Relaxed structures from a DFT study of N at the coincidence interface of Mo(110) with N-terminated TiN(111)

They can include metastable forms and reference structures, such as a clean host or a free molecule. Learned potentials proposed many of the starting structures, and made any amorphous part.

A slab (Mo83N53Ti39), relaxed in r2SCAN with the first 40 atoms held:
175
Lattice="7.2762 2.5725 0 -1.819 12.8626 0 0 0 32.88" pbc="T T F"
Ti 1.447 0.794 12.41
Ti 2.827 3.326 12.444
Ti 5.783 3.336 12.438
Ti 1.125 11.125 12.406
Ti 4.052 11.103 12.439
Ti 2.544 13.684 12.387
Ti 5.472 13.695 12.376
Ti -0.108 3.313 12.483
Ti 4.223 5.902 12.506
Ti -0.28 8.522 12.495
Ti 5.615 8.504 12.55
Ti 1.272 5.947 12.568
Ti 2.655 8.497 12.605
N 1.364 2.379 13.618
N 4.292 2.438 13.577
N 1.12 12.862 13.637
N 5.439 15.36 13.578
N 2.763 4.922 13.72
N 5.657 4.893 13.733
N -0.326 10.363 13.742
N 4.077 12.933 13.737
N -0.099 4.889 13.768
N 4.308 7.502 13.803
N 2.532 10.395 13.789
N 5.403 10.395 13.829
N 1.118 7.726 13.937
Mo 1.327 3.854 15.044
Mo 4.039 3.883 15.068
Mo 5.771 6.43 15.09
Mo 2.882 6.502 15.072
Mo 1.113 11.383 15.127
Mo 5.624 13.909 15.115
Mo 2.06 1.147 15.241
Mo 6.667 3.719 15.226
Mo -0.511 8.806 15.199
Mo 3.935 11.397 15.161
Mo 2.918 13.994 15.183
Mo 0.17 6.25 15.302
Mo 4.79 8.903 15.285
Mo 2.164 9.014 15.379
N 5.417 15.364 4.365
N 5.338 15.31 5.454
N 1.325 2.481 6.539
N 4.351 2.476 6.544
N 2.788 5.082 6.54
N 2.65 10.197 6.532
N 1.045 12.751 6.525
N 4.054 12.844 6.54
N -0.168 5.089 6.561
N 5.741 5.071 6.572
N 1.243 7.63 6.569
N 4.171 7.651 6.568
N -0.288 10.236 6.572
N 5.582 10.22 6.572
Ti 2.804 1.611 7.282
Ti 1.319 4.239 7.32
Ti 4.251 4.196 7.324
Ti 2.591 11.9 7.279
Ti 5.513 11.929 7.343
Ti -0.227 6.787 7.386
Ti 2.718 6.78 7.376
Ti 5.637 6.814 7.361
Ti 1.196 9.318 7.354
Ti 4.121 9.355 7.373
Ti -0.21 11.81 7.55
Ti 3.846 14.438 7.509
Ti -0.112 1.825 7.551
N 1.423 0.784 8.773
N -0.116 3.359 8.828
N 2.83 3.378 8.845
N 5.789 3.351 8.792
N 1.157 11.069 8.802
N 2.556 13.651 8.78
N 5.494 13.659 8.802
N 1.289 5.922 8.886
N 4.217 5.936 8.891
N -0.247 8.484 8.888
N 2.682 8.498 8.89
N 5.623 8.49 8.891
N 4.088 11.063 8.854
Ti 1.407 2.468 10.003
Ti 4.33 2.525 9.987
Ti -0.174 5.038 10.046
Ti 5.682 5.048 10.019
Ti 2.754 5.064 10.002
Ti -0.318 10.178 10.031
Ti 2.628 10.201 10.012
Ti 1.124 12.821 9.984
Ti 4.063 12.762 10
Ti 5.45 15.353 9.986
Ti 1.242 7.628 10.097
Ti 4.167 7.64 10.092
Ti 5.589 10.192 10.052
N -0.064 1.637 11.205
N 2.885 1.646 11.196
N 4.261 4.211 11.246
N -0.333 11.941 11.184
N 2.593 11.931 11.213
N 3.996 14.507 11.178
N 1.325 4.21 11.273
N -0.216 6.769 11.325
N 2.725 6.772 11.332
N 5.667 6.775 11.302
N 1.197 9.353 11.295
N 4.11 9.355 11.321
N 5.527 11.92 11.253
Mo 2.98 2.506 17.337
Mo 5.728 2.487 17.339
Mo 0.257 2.51 17.375
Mo 2.098 5.074 17.389
Mo 4.806 5.091 17.383
Mo -0.624 12.755 17.373
Mo 2.094 12.762 17.407
Mo 4.815 12.762 17.417
Mo -0.647 5.047 17.469
Mo 1.176 7.621 17.494
Mo 3.908 7.619 17.486
Mo 0.254 10.206 17.453
Mo 3 10.228 17.519
Mo 5.719 10.215 17.492
Mo 2.082 1.206 19.626
Mo 1.2 3.77 19.637
Mo 3.922 3.774 19.625
Mo 6.641 3.776 19.618
Mo 2.976 14.07 19.646
Mo 0.274 6.337 19.682
Mo 3.007 6.34 19.664
Mo 5.739 6.335 19.656
Mo -0.66 8.916 19.677
Mo 2.078 8.92 19.695
Mo 4.816 8.911 19.697
Mo -1.58 11.501 19.652
Mo 1.145 11.498 19.663
Mo 3.881 11.501 19.679
Mo 0.259 2.483 21.862
Mo 2.982 2.487 21.877
Mo 5.708 2.481 21.882
Mo 2.092 5.045 21.887
Mo -0.638 5.054 21.89
Mo 4.813 5.054 21.866
Mo 1.18 7.628 21.895
Mo 3.908 7.627 21.898
Mo 0.266 10.218 21.883
Mo 2.994 10.208 21.888
Mo 5.722 10.216 21.902
Mo -0.653 12.787 21.865
Mo 2.084 12.804 21.882
Mo 4.814 12.79 21.886
Mo 2.104 1.187 24.102
Mo 1.191 3.777 24.11
Mo 3.937 3.762 24.127
Mo 6.64 3.789 24.051
Mo 0.268 6.345 24.139
Mo 3.002 6.345 24.14
Mo 5.744 6.345 24.149
Mo -0.662 8.916 24.116
Mo 4.807 8.915 24.144
Mo -1.578 11.524 24.121
Mo 1.158 11.485 24.061
Mo 3.865 11.51 24.133
Mo 2.992 14.068 24.146
Mo 2.065 8.919 24.156
Mo 0.355 2.432 26.23
Mo 3.065 2.57 26.187
Mo 2.112 5.062 26.235
Mo 4.876 5.051 26.211
Mo 2.928 10.215 26.215
Mo 5.694 10.199 26.236
Mo 0.166 10.252 26.236
Mo 4.74 12.681 26.201
Mo -0.633 5.048 26.26
Mo 1.169 7.641 26.258
Mo 3.908 7.63 26.258
Mo 0.591 12.752 26.401
Mo 5.357 15.375 26.407

A slab (Mo83N53Ti39), relaxed in r2SCAN with the first 40 atoms held:
175
Lattice="7.2762 2.5725 0 -1.819 12.8626 0 0 0 32.88" pbc="T T F"
Ti 1.447 0.794 12.41
Ti 2.827 3.326 12.444
Ti 5.783 3.336 12.438
Ti 1.125 11.125 12.406
Ti 4.052 11.103 12.439
Ti 2.544 13.684 12.387
Ti 5.472 13.695 12.376
Ti -0.108 3.313 12.483
Ti 4.223 5.902 12.506
Ti -0.28 8.522 12.495
Ti 5.615 8.504 12.55
Ti 1.272 5.947 12.568
Ti 2.655 8.497 12.605
N 1.364 2.379 13.618
N 4.292 2.438 13.577
N 1.12 12.862 13.637
N 5.439 15.36 13.578
N 2.763 4.922 13.72
N 5.657 4.893 13.733
N -0.326 10.363 13.742
N 4.077 12.933 13.737
N -0.099 4.889 13.768
N 4.308 7.502 13.803
N 2.532 10.395 13.789
N 5.403 10.395 13.829
N 1.118 7.726 13.937
Mo 1.327 3.854 15.044
Mo 4.039 3.883 15.068
Mo 5.771 6.43 15.09
Mo 2.882 6.502 15.072
Mo 1.113 11.383 15.127
Mo 5.624 13.909 15.115
Mo 2.06 1.147 15.241
Mo 6.667 3.719 15.226
Mo -0.511 8.806 15.199
Mo 3.935 11.397 15.161
Mo 2.918 13.994 15.183
Mo 0.17 6.25 15.302
Mo 4.79 8.903 15.285
Mo 2.164 9.014 15.379
N 1.363 2.517 6.519
N 4.303 2.508 6.506
N 5.698 5.094 6.538
N -0.303 10.194 6.533
N 1.09 12.778 6.503
N 4.032 12.771 6.515
N 5.425 15.36 6.5
N -0.176 5.085 6.577
N 2.76 5.092 6.558
N 1.23 7.635 6.587
N 4.165 7.645 6.587
N 2.635 10.193 6.555
N 5.572 10.198 6.574
Ti -0.105 1.63 7.283
Ti 2.834 1.625 7.273
Ti 1.299 4.211 7.331
Ti 4.235 4.208 7.304
Ti -0.384 11.911 7.28
Ti 2.557 11.912 7.297
Ti 5.498 11.915 7.321
Ti 3.952 14.485 7.273
Ti -0.235 6.782 7.385
Ti 2.702 6.784 7.378
Ti 5.639 6.787 7.36
Ti 1.163 9.346 7.35
Ti 4.104 9.35 7.372
N 1.432 0.797 8.808
N 2.819 3.379 8.849
N 5.766 3.375 8.823
N 1.159 11.055 8.845
N 2.554 13.647 8.806
N 5.497 13.635 8.82
N -0.118 3.372 8.877
N 1.288 5.933 8.917
N 4.218 5.938 8.902
N -0.245 8.486 8.899
N 2.691 8.491 8.92
N 5.625 8.498 8.921
N 4.093 11.053 8.874
Ti 1.372 2.464 9.946
Ti 5.44 15.34 9.949
Ti 4.322 2.475 9.951
Ti 5.706 5.049 9.969
Ti 2.761 5.055 10.001
Ti -0.303 10.201 9.985
Ti 2.642 10.196 10.017
Ti 5.591 10.205 10.05
Ti 1.105 12.768 9.954
Ti 4.034 12.773 9.964
Ti -0.167 5.067 10.06
Ti 1.248 7.635 10.095
Ti 4.177 7.643 10.088
N -0.065 1.634 11.197
N 2.874 1.641 11.173
N 4.272 4.204 11.226
N -0.345 11.935 11.176
N 2.589 11.936 11.207
N 5.525 11.936 11.242
N 3.993 14.505 11.169
N 1.329 4.204 11.272
N -0.211 6.778 11.333
N 2.729 6.773 11.337
N 5.67 6.769 11.3
N 1.194 9.359 11.295
N 4.12 9.354 11.33
Mo 2.984 2.508 17.34
Mo 5.73 2.491 17.34
Mo 0.263 2.513 17.376
Mo 2.102 5.074 17.389
Mo 4.811 5.091 17.386
Mo -0.623 12.758 17.377
Mo 2.093 12.762 17.405
Mo 4.817 12.761 17.422
Mo -0.643 5.047 17.47
Mo 1.181 7.624 17.495
Mo 3.916 7.616 17.479
Mo 0.256 10.209 17.45
Mo 3.002 10.226 17.515
Mo 5.722 10.215 17.489
Mo 2.085 1.21 19.629
Mo 1.202 3.77 19.64
Mo 3.927 3.772 19.625
Mo 6.645 3.777 19.629
Mo -1.576 11.506 19.64
Mo 2.982 14.075 19.639
Mo 0.279 6.338 19.681
Mo 3.012 6.338 19.669
Mo 5.749 6.332 19.663
Mo -0.65 8.921 19.678
Mo 2.086 8.923 19.683
Mo 4.823 8.913 19.697
Mo 1.148 11.503 19.656
Mo 3.887 11.506 19.67
Mo 0.273 2.478 21.898
Mo 3.002 2.496 21.875
Mo 5.733 2.501 21.885
Mo 2.099 5.048 21.875
Mo -0.624 5.054 21.892
Mo 4.826 5.057 21.876
Mo 1.18 7.627 21.892
Mo 3.917 7.627 21.885
Mo 0.261 10.225 21.879
Mo 2.992 10.214 21.887
Mo 5.722 10.216 21.882
Mo -0.643 12.793 21.882
Mo 2.09 12.805 21.877
Mo 4.813 12.793 21.877
Mo 2.11 1.208 24.102
Mo 1.2 3.781 24.144
Mo 3.942 3.763 24.115
Mo 2.988 6.339 24.118
Mo 0.26 6.366 24.109
Mo 5.731 6.354 24.13
Mo -0.643 8.926 24.108
Mo 2.086 8.922 24.113
Mo 4.821 8.924 24.135
Mo -1.566 11.525 24.13
Mo 1.179 11.499 24.107
Mo 3.908 11.506 24.121
Mo 3.003 14.076 24.108
Mo 6.634 3.772 24.168
Mo 3.073 2.551 26.231
Mo 2.121 5.07 26.228
Mo 1.125 7.629 26.244
Mo 3.828 7.683 26.223
Mo 0.237 10.188 26.235
Mo 4.831 12.742 26.205
Mo -0.543 12.755 26.233
Mo 2.046 12.758 26.194
Mo 0.484 2.417 26.268
Mo -0.661 5.016 26.339
Mo 4.839 5.219 26.306
Mo 2.962 10.212 26.253
Mo 5.683 10.227 26.257
N 6.339 5.907 27.351

A slab (Mo83N53Ti39), relaxed in r2SCAN with the first 40 atoms held:
175
Lattice="7.2762 2.5725 0 -1.819 12.8626 0 0 0 32.88" pbc="T T F"
Ti 1.447 0.794 12.41
Ti 2.827 3.326 12.444
Ti 5.783 3.336 12.438
Ti 1.125 11.125 12.406
Ti 4.052 11.103 12.439
Ti 2.544 13.684 12.387
Ti 5.472 13.695 12.376
Ti -0.108 3.313 12.483
Ti 4.223 5.902 12.506
Ti -0.28 8.522 12.495
Ti 5.615 8.504 12.55
Ti 1.272 5.947 12.568
Ti 2.655 8.497 12.605
N 1.364 2.379 13.618
N 4.292 2.438 13.577
N 1.12 12.862 13.637
N 5.439 15.36 13.578
N 2.763 4.922 13.72
N 5.657 4.893 13.733
N -0.326 10.363 13.742
N 4.077 12.933 13.737
N -0.099 4.889 13.768
N 4.308 7.502 13.803
N 2.532 10.395 13.789
N 5.403 10.395 13.829
N 1.118 7.726 13.937
Mo 1.327 3.854 15.044
Mo 4.039 3.883 15.068
Mo 5.771 6.43 15.09
Mo 2.882 6.502 15.072
Mo 1.113 11.383 15.127
Mo 5.624 13.909 15.115
Mo 2.06 1.147 15.241
Mo 6.667 3.719 15.226
Mo -0.511 8.806 15.199
Mo 3.935 11.397 15.161
Mo 2.918 13.994 15.183
Mo 0.17 6.25 15.302
Mo 4.79 8.903 15.285
Mo 2.164 9.014 15.379
N 1.363 2.516 6.519
N 4.303 2.508 6.508
N 5.698 5.094 6.539
N -0.303 10.194 6.534
N 1.09 12.778 6.504
N 4.032 12.771 6.516
N 5.425 15.36 6.502
N -0.176 5.084 6.578
N 2.76 5.092 6.559
N 1.231 7.635 6.588
N 4.164 7.645 6.588
N 2.636 10.193 6.556
N 5.572 10.198 6.575
Ti -0.105 1.63 7.284
Ti 2.834 1.625 7.274
Ti 1.299 4.21 7.332
Ti 4.235 4.208 7.305
Ti -0.384 11.911 7.281
Ti 2.557 11.912 7.298
Ti 5.498 11.915 7.322
Ti 3.952 14.485 7.274
Ti -0.235 6.782 7.385
Ti 2.702 6.784 7.38
Ti 5.639 6.787 7.361
Ti 1.163 9.346 7.351
Ti 4.104 9.349 7.373
N 1.432 0.797 8.808
N 2.82 3.378 8.85
N 5.766 3.375 8.823
N 1.159 11.055 8.846
N 2.554 13.647 8.806
N 5.497 13.635 8.821
N -0.118 3.372 8.877
N 1.287 5.933 8.917
N 4.218 5.938 8.902
N -0.246 8.485 8.899
N 2.691 8.491 8.92
N 5.624 8.498 8.921
N 4.093 11.053 8.874
Ti 1.372 2.463 9.946
Ti 5.439 15.339 9.95
Ti 4.321 2.474 9.951
Ti 5.705 5.048 9.968
Ti 2.76 5.055 10.002
Ti -0.303 10.201 9.985
Ti 2.642 10.196 10.018
Ti 5.59 10.204 10.05
Ti 1.106 12.768 9.955
Ti 4.035 12.773 9.965
Ti -0.167 5.066 10.06
Ti 1.248 7.635 10.095
Ti 4.176 7.643 10.089
N -0.066 1.634 11.197
N 2.874 1.64 11.173
N 4.273 4.204 11.227
N -0.345 11.935 11.176
N 2.589 11.936 11.207
N 5.526 11.935 11.243
N 3.993 14.505 11.169
N 1.329 4.203 11.272
N -0.212 6.778 11.333
N 2.728 6.773 11.337
N 5.67 6.769 11.3
N 1.194 9.359 11.295
N 4.12 9.353 11.33
Mo 2.982 2.506 17.336
Mo 5.731 2.489 17.342
Mo 0.26 2.513 17.377
Mo 2.1 5.074 17.388
Mo 4.808 5.091 17.384
Mo -0.623 12.755 17.37
Mo 2.096 12.761 17.406
Mo 4.817 12.76 17.415
Mo -0.645 5.048 17.469
Mo 1.179 7.622 17.495
Mo 3.91 7.618 17.486
Mo 0.256 10.206 17.452
Mo 3.003 10.226 17.518
Mo 5.721 10.214 17.491
Mo 2.085 1.207 19.623
Mo 1.202 3.769 19.637
Mo 3.924 3.776 19.625
Mo 6.642 3.777 19.614
Mo -1.575 11.499 19.65
Mo 2.977 14.069 19.64
Mo 0.278 6.334 19.684
Mo 3.011 6.34 19.668
Mo 5.742 6.337 19.659
Mo -0.655 8.914 19.677
Mo 2.081 8.919 19.699
Mo 4.822 8.909 19.699
Mo 1.15 11.5 19.657
Mo 3.887 11.497 19.677
Mo 0.267 2.488 21.86
Mo 2.99 2.488 21.871
Mo 5.717 2.483 21.877
Mo -0.637 5.056 21.898
Mo 2.096 5.053 21.897
Mo 4.82 5.051 21.867
Mo 1.184 7.623 21.897
Mo 3.911 7.625 21.9
Mo 0.266 10.214 21.889
Mo 2.997 10.2 21.891
Mo 5.732 10.214 21.898
Mo -0.649 12.79 21.857
Mo 2.089 12.797 21.869
Mo 4.817 12.79 21.87
Mo 1.169 11.486 24.049
Mo 2.115 1.191 24.085
Mo 1.203 3.773 24.108
Mo 3.952 3.763 24.129
Mo 6.651 3.793 24.053
Mo 3.009 6.332 24.119
Mo -0.657 8.927 24.094
Mo 4.81 8.917 24.149
Mo -1.562 11.522 24.111
Mo 3.874 11.507 24.121
Mo 3.011 14.07 24.134
Mo 5.745 6.341 24.165
Mo 0.268 6.355 24.168
Mo 2.057 8.907 24.177
Mo 0.371 2.425 26.231
Mo 3.074 2.517 26.168
Mo 2.163 5.053 26.243
Mo 4.87 5.051 26.229
Mo 0.111 10.223 26.243
Mo 4.648 12.724 26.174
Mo -0.516 4.965 26.262
Mo 1.149 7.629 26.252
Mo 3.932 7.671 26.319
Mo 5.619 10.198 26.316
Mo 2.811 10.347 26.301
Mo 0.59 12.705 26.378
Mo 5.315 15.354 26.388
N 4.189 9.319 27.34

A slab (Mo83N53Ti39), relaxed in r2SCAN with the first 40 atoms held:
175
Lattice="7.2762 2.5725 0 -1.819 12.8626 0 0 0 32.88" pbc="T T F"
Ti 1.447 0.794 12.41
Ti 2.827 3.326 12.444
Ti 5.783 3.336 12.438
Ti 1.125 11.125 12.406
Ti 4.052 11.103 12.439
Ti 2.544 13.684 12.387
Ti 5.472 13.695 12.376
Ti -0.108 3.313 12.483
Ti 4.223 5.902 12.506
Ti -0.28 8.522 12.495
Ti 5.615 8.504 12.55
Ti 1.272 5.947 12.568
Ti 2.655 8.497 12.605
N 1.364 2.379 13.618
N 4.292 2.438 13.577
N 1.12 12.862 13.637
N 5.439 15.36 13.578
N 2.763 4.922 13.72
N 5.657 4.893 13.733
N -0.326 10.363 13.742
N 4.077 12.933 13.737
N -0.099 4.889 13.768
N 4.308 7.502 13.803
N 2.532 10.395 13.789
N 5.403 10.395 13.829
N 1.118 7.726 13.937
Mo 1.327 3.854 15.044
Mo 4.039 3.883 15.068
Mo 5.771 6.43 15.09
Mo 2.882 6.502 15.072
Mo 1.113 11.383 15.127
Mo 5.624 13.909 15.115
Mo 2.06 1.147 15.241
Mo 6.667 3.719 15.226
Mo -0.511 8.806 15.199
Mo 3.935 11.397 15.161
Mo 2.918 13.994 15.183
Mo 0.17 6.25 15.302
Mo 4.79 8.903 15.285
Mo 2.164 9.014 15.379
N 1.363 2.517 6.519
N 4.303 2.508 6.507
N 5.699 5.094 6.538
N -0.302 10.194 6.533
N 1.09 12.778 6.503
N 4.032 12.771 6.515
N 5.425 15.36 6.5
N -0.176 5.085 6.577
N 2.76 5.092 6.558
N 1.231 7.635 6.587
N 4.165 7.645 6.587
N 2.636 10.193 6.555
N 5.572 10.198 6.574
Ti -0.104 1.63 7.282
Ti 2.834 1.625 7.273
Ti 1.299 4.21 7.331
Ti 4.235 4.208 7.303
Ti -0.384 11.911 7.28
Ti 2.557 11.912 7.297
Ti 5.499 11.915 7.321
Ti 3.953 14.485 7.273
Ti -0.235 6.782 7.384
Ti 2.702 6.784 7.379
Ti 5.639 6.787 7.36
Ti 1.163 9.346 7.35
Ti 4.104 9.349 7.372
N 1.432 0.797 8.807
N 2.82 3.378 8.849
N 5.766 3.375 8.822
N 1.159 11.055 8.845
N 2.554 13.647 8.806
N 5.497 13.635 8.82
N -0.118 3.372 8.877
N 1.287 5.933 8.917
N 4.218 5.938 8.901
N -0.246 8.485 8.899
N 2.691 8.492 8.92
N 5.625 8.498 8.921
N 4.093 11.053 8.873
Ti 1.372 2.464 9.946
Ti 5.439 15.339 9.949
Ti 4.321 2.474 9.951
Ti 5.705 5.048 9.968
Ti 2.76 5.056 10.002
Ti -0.304 10.201 9.984
Ti 2.641 10.196 10.017
Ti 5.59 10.205 10.049
Ti 1.105 12.769 9.954
Ti 4.034 12.773 9.964
Ti -0.167 5.067 10.06
Ti 1.248 7.635 10.095
Ti 4.176 7.643 10.089
N -0.066 1.634 11.197
N 2.874 1.64 11.173
N 4.272 4.204 11.227
N -0.345 11.934 11.176
N 2.589 11.936 11.207
N 5.525 11.935 11.242
N 3.993 14.505 11.169
N 1.329 4.203 11.272
N -0.212 6.778 11.333
N 2.728 6.773 11.337
N 5.67 6.769 11.3
N 1.194 9.359 11.295
N 4.12 9.353 11.329
Mo 2.981 2.507 17.338
Mo 5.727 2.488 17.338
Mo 0.257 2.511 17.374
Mo 2.099 5.073 17.389
Mo 4.808 5.09 17.386
Mo -0.623 12.756 17.374
Mo 2.093 12.761 17.402
Mo 4.816 12.759 17.418
Mo -0.645 5.046 17.47
Mo 1.177 7.62 17.494
Mo 3.911 7.617 17.484
Mo 0.254 10.206 17.451
Mo 3 10.225 17.519
Mo 5.72 10.213 17.491
Mo 2.083 1.202 19.619
Mo 1.201 3.771 19.64
Mo 3.922 3.774 19.626
Mo 6.643 3.777 19.618
Mo -1.581 11.499 19.644
Mo 2.977 14.069 19.643
Mo 0.275 6.336 19.687
Mo 3.008 6.341 19.671
Mo 5.74 6.336 19.66
Mo -0.659 8.91 19.679
Mo 2.081 8.918 19.692
Mo 4.817 8.906 19.701
Mo 1.145 11.494 19.658
Mo 3.883 11.498 19.673
Mo 0.259 2.484 21.859
Mo 2.987 2.491 21.873
Mo 5.715 2.479 21.871
Mo 2.096 5.041 21.887
Mo -0.633 5.052 21.893
Mo 4.817 5.052 21.863
Mo 1.176 7.62 21.909
Mo 3.908 7.62 21.909
Mo 0.261 10.215 21.872
Mo 2.99 10.201 21.887
Mo 5.716 10.21 21.902
Mo -0.651 12.787 21.856
Mo 2.088 12.8 21.87
Mo 4.813 12.786 21.883
Mo 2.113 1.187 24.074
Mo 1.205 3.783 24.127
Mo 3.951 3.751 24.097
Mo 6.643 3.785 24.053
Mo 0.279 6.345 24.123
Mo -0.674 8.908 24.113
Mo 2.047 8.924 24.147
Mo -1.576 11.52 24.11
Mo 1.15 11.476 24.05
Mo 3.857 11.512 24.128
Mo 2.983 14.06 24.143
Mo 3.017 6.319 24.172
Mo 5.763 6.335 24.162
Mo 4.809 8.91 24.159
Mo 0.456 2.335 26.208
Mo 3.165 2.581 26.18
Mo 2.125 5.017 26.221
Mo 0.152 10.245 26.239
Mo 2.908 10.236 26.226
Mo 5.668 10.209 26.219
Mo 4.731 12.691 26.194
Mo -0.676 4.983 26.343
Mo 1.124 7.611 26.257
Mo 3.78 7.699 26.307
Mo 5.012 5.054 26.384
Mo 0.599 12.733 26.382
Mo 5.345 15.364 26.415
N 5.164 6.678 27.382

A slab (Mo82N53Ti39), relaxed in r2SCAN with the first 40 atoms held:
174
Lattice="7.2762 2.5725 0 -1.819 12.8626 0 0 0 32.88" pbc="T T F"
Ti 1.447 0.794 12.41
Ti 2.827 3.326 12.444
Ti 5.783 3.336 12.438
Ti 1.125 11.125 12.406
Ti 4.052 11.103 12.439
Ti 2.544 13.684 12.387
Ti 5.472 13.695 12.376
Ti -0.108 3.313 12.483
Ti 4.223 5.902 12.506
Ti -0.28 8.522 12.495
Ti 5.615 8.504 12.55
Ti 1.272 5.947 12.568
Ti 2.655 8.497 12.605
N 1.364 2.379 13.618
N 4.292 2.438 13.577
N 1.12 12.862 13.637
N 5.439 15.36 13.578
N 2.763 4.922 13.72
N 5.657 4.893 13.733
N -0.326 10.363 13.742
N 4.077 12.933 13.737
N -0.099 4.889 13.768
N 4.308 7.502 13.803
N 2.532 10.395 13.789
N 5.403 10.395 13.829
N 1.118 7.726 13.937
Mo 1.327 3.854 15.044
Mo 4.039 3.883 15.068
Mo 5.771 6.43 15.09
Mo 2.882 6.502 15.072
Mo 1.113 11.383 15.127
Mo 5.624 13.909 15.115
Mo 2.06 1.147 15.241
Mo 6.667 3.719 15.226
Mo -0.511 8.806 15.199
Mo 3.935 11.397 15.161
Mo 2.918 13.994 15.183
Mo 0.17 6.25 15.302
Mo 4.79 8.903 15.285
Mo 2.164 9.014 15.379
N 1.363 2.516 6.519
N 4.303 2.508 6.507
N 5.698 5.094 6.538
N -0.303 10.194 6.533
N 1.09 12.778 6.503
N 4.032 12.771 6.515
N 5.425 15.36 6.5
N -0.176 5.085 6.577
N 2.76 5.092 6.558
N 1.231 7.635 6.587
N 4.165 7.645 6.587
N 2.636 10.193 6.555
N 5.572 10.198 6.574
Ti -0.105 1.63 7.283
Ti 2.834 1.625 7.273
Ti 1.299 4.21 7.331
Ti 4.235 4.208 7.304
Ti 1.163 9.346 7.35
Ti -0.384 11.911 7.28
Ti 2.557 11.912 7.297
Ti 5.498 11.915 7.321
Ti 3.953 14.485 7.273
Ti -0.235 6.782 7.385
Ti 2.702 6.784 7.378
Ti 5.639 6.787 7.36
Ti 4.104 9.349 7.372
N 1.432 0.797 8.807
N 2.82 3.378 8.849
N 5.766 3.375 8.823
N 1.159 11.055 8.845
N 2.554 13.647 8.806
N 5.497 13.635 8.82
N -0.118 3.372 8.877
N 1.287 5.933 8.917
N 4.218 5.938 8.901
N -0.246 8.485 8.899
N 2.691 8.492 8.92
N 5.624 8.498 8.921
N 4.093 11.053 8.874
Ti 1.372 2.464 9.946
Ti 5.439 15.339 9.95
Ti 4.321 2.474 9.951
Ti 5.705 5.049 9.968
Ti 2.76 5.055 10.002
Ti -0.304 10.202 9.984
Ti 2.642 10.196 10.017
Ti 5.59 10.205 10.05
Ti 1.105 12.769 9.954
Ti 4.034 12.773 9.964
Ti -0.167 5.067 10.06
Ti 1.248 7.635 10.094
Ti 4.177 7.643 10.089
N -0.066 1.634 11.197
N 2.874 1.64 11.173
N 4.273 4.204 11.227
N -0.345 11.935 11.176
N 2.589 11.936 11.207
N 5.526 11.936 11.243
N 3.993 14.505 11.169
N 1.329 4.203 11.272
N -0.211 6.778 11.333
N 2.728 6.773 11.337
N 5.67 6.769 11.3
N 1.194 9.359 11.295
N 4.12 9.353 11.33
Mo 2.98 2.505 17.342
Mo 5.73 2.49 17.345
Mo 0.26 2.51 17.378
Mo 2.1 5.07 17.389
Mo 4.808 5.089 17.383
Mo -0.624 12.757 17.376
Mo 2.092 12.765 17.408
Mo 4.813 12.764 17.418
Mo -0.645 5.047 17.468
Mo 1.179 7.622 17.49
Mo 3.911 7.616 17.48
Mo 0.253 10.21 17.454
Mo 2.999 10.231 17.518
Mo 5.721 10.216 17.49
Mo 2.083 1.208 19.634
Mo 1.2 3.764 19.642
Mo 3.921 3.768 19.627
Mo 6.641 3.773 19.625
Mo 2.97 14.072 19.646
Mo 0.279 6.334 19.674
Mo 3.007 6.337 19.663
Mo 5.744 6.329 19.659
Mo -0.658 8.919 19.665
Mo 2.077 8.923 19.69
Mo 4.819 8.913 19.692
Mo -1.58 11.504 19.653
Mo 1.145 11.504 19.667
Mo 3.877 11.506 19.671
Mo 0.271 2.477 21.891
Mo 2.98 2.487 21.904
Mo 5.707 2.484 21.89
Mo 2.095 5.042 21.878
Mo 4.808 5.049 21.864
Mo -0.637 5.054 21.876
Mo 1.177 7.634 21.888
Mo 3.909 7.631 21.878
Mo 0.278 10.232 21.893
Mo 2.996 10.211 21.884
Mo 5.728 10.212 21.873
Mo -0.648 12.806 21.886
Mo 2.077 12.815 21.901
Mo 4.805 12.783 21.86
Mo 1.155 3.779 24.11
Mo 6.592 3.804 24.067
Mo 0.272 6.348 24.121
Mo 2.993 6.349 24.111
Mo 5.708 6.36 24.129
Mo -0.639 8.927 24.112
Mo 2.087 8.915 24.137
Mo 4.825 8.928 24.113
Mo -1.568 11.498 24.052
Mo 1.218 11.512 24.094
Mo 3.884 11.502 24.117
Mo 3.021 14.076 24.149
Mo 3.898 3.748 24.155
Mo 2.1 1.161 24.274
N -0.08 12.271 25.581
Mo 0.143 10.242 26.137
Mo 0.243 2.611 26.238
Mo 2.96 2.668 26.237
Mo 2.128 5.082 26.24
Mo 4.831 5.114 26.224
Mo 3.054 10.132 26.221
Mo 5.721 10.209 26.242
Mo 4.732 12.697 26.177
Mo -0.645 5.083 26.266
Mo 1.141 7.646 26.26
Mo 3.89 7.656 26.266
Mo 5.436 15.397 26.257
